Computed properties of HfTi2P4 (Immm)

This crystal was derived from HfTi2B4 (Immm; itself a constructed crystal) by replacing B by P.

How was it computed?
The geometry is from PBEsol (our DFT code, 420 eV cutoff) under symmetry constraints. Values from the machine-learned potential MACE-MPA-0 and r2SCAN (our DFT code) follow a separate relaxation.

Computing times, on virtual CPUs of a shared AMD EPYC server
Method | k-points | One run
PBEsol (our DFT code) | 11×11×11 | 74 s on 1 CPU
r2SCAN (our DFT code) | 11×11×11 | 58 s on 1 CPU
SCAN+rVV10 (VASP) | 11×11×11 | not given
MACE-MPA-0 | n/a | under 1 s on 1 CPU
PBEsol+DMFT (w2dynamics) | 10×10×10 | not given
One run is the wall time to compute the 7-atom cell from scratch, at fixed geometry with those k-points, plus any analysis of its bands, orbitals and charges, which differs between methods. DMFT's k-points and times are for primitive cells, which can have fewer atoms, and one run covers its bands and all the iterations of its loop.

An atom moved by 1.3 Å as the cell relaxed, so its bonds may not be those that it was built with. The cell's proportions changed by 33% as it relaxed. The formation energy's elemental references include orthorhombic P. The density of states is a broadened average over interpolated bands, and can be 20% or more from the value at the Fermi level itself.

Where are the atoms?
The crystal is orthorhombic (Immm). Its primitive cell in extended XYZ format, in Å:
7
Lattice="-3.3392 0 0 0 3.3875 0 1.6696 -1.6937 -9.3319" pbc="T T T"
P -1.67 1.694 -1.174
P 0 0 -8.158
P 0 1.694 -3.793
P -1.67 0 -5.539
Ti 0 1.694 -6.38
Ti -1.67 0 -2.952
Hf 0 0 0

What does the calculation predict?
Property | PBEsol | MACE-MPA-0 | r2SCAN
Formation energy (eV/atom) | −1.008 | −0.932 | −0.965
Volume per atom (Å³) | 15.08 | 15.42 | 15.57
Bulk modulus (GPa) | n/a | 138 | n/a
Density of states at E_F (states/eV per atom) | 0.46 | n/a | 0.42
Highest phonon at Γ (cm⁻¹) | 408 | 329 | 392

It has no band gap in PBEsol. Dynamical mean-field theory (PBEsol+DMFT in w2dynamics; U = 3.7 eV and J = 0.57 eV on Ti d; a static U of 2 eV on P p) describes the paramagnet at 600 K. Such results depend on U and J, and some true Mott insulators stay metals. The paramagnet is a Fermi liquid. It has a mass enhancement of 1.1 and no large unscreened d moment.

What is known of its stability?
At 0 K, PBEsol finds almost no stiffness against one strain.